Relaxed crystal structures

LiBeBO3 (P-6), relaxed in r2SCAN:
{"group": "P-6", "cell": {"a": 7.62, "c": 2.849}, "sites": [["Be", "3k", 0.6986, 1.0012, 0.5], ["Li", "3j", 0.3715, -0.0085, 0], ["B", "1a", 0, 0, 0], ["B", "1d", "1/3", "2/3", 0.5], ["B", "1f", "2/3", "1/3", 0.5], ["O", "3j", 0.2044, 0.1446, 0], ["O", "3k", 0.5894, 0.1286, 0.5], ["O", "3k", 0.2328, 0.7746, 0.5]]}

LiBeBO3 (P-1), relaxed in r2SCAN:
{"group": "P-1", "cell": {"a": 4.716, "b": 4.668, "c": 5.983, "alpha": 114.72, "beta": 70.22, "gamma": 121.21}, "sites": [["Be", "2i", 0.8581, 0.9279, 0.8432], ["Li", "2i", 0.2439, 0.5356, 0.6618], ["B", "2i", 0.5707, 0.2415, 0.7687], ["O", "2i", 0.6245, 0.5209, 0.7072], ["O", "2i", 0.8306, 0.1888, 0.7598], ["O", "2i", 0.2433, 1.0057, 0.8398]]}

LiBeBO3 (P21), relaxed in r2SCAN:
{"group": "P2_1", "cell": {"a": 4.679, "b": 4.95, "c": 4.706, "beta": 120.15}, "sites": [["Be", "2a", 0.8224, 0.095, 0.9867], ["Li", "2a", 0.1531, 0.1042, 0.6672], ["B", "2a", 0.4893, 0.0041, 0.3277], ["O", "2a", 0.5263, 0.0184, 0.6334], ["O", "2a", 0.7552, 0.0114, 0.2783], ["O", "2a", 0.17, 0.9546, 0.0532]]}

LiBeBO3 (Cc), relaxed in r2SCAN:
{"group": "Cc", "cell": {"a": 8.156, "b": 4.702, "c": 4.936, "beta": 92.86}, "sites": [["Be", "4a", 0.334, 0.8385, 0.089], ["Li", "4a", 0.1696, 0.3314, 0.0851], ["B", "4a", -0.0013, 0.8385, -0.008], ["O", "4a", 0.1538, 0.7237, 0.0018], ["O", "4a", 0.9739, 0.1241, 1.0092], ["O", "4a", 0.8631, 0.6516, 0.9436]]}

LiBeBO3 (P63/m), relaxed in r2SCAN:
{"group": "P6_3/m", "cell": {"a": 4.538, "c": 5.684}, "sites": [["Li", "2b", 0, 0, 0], ["B", "2c", "1/3", "2/3", 0.25], ["Be", "2d", "2/3", "1/3", 0.25], ["O", "6h", 0.3483, 0.3716, 0.25]]}
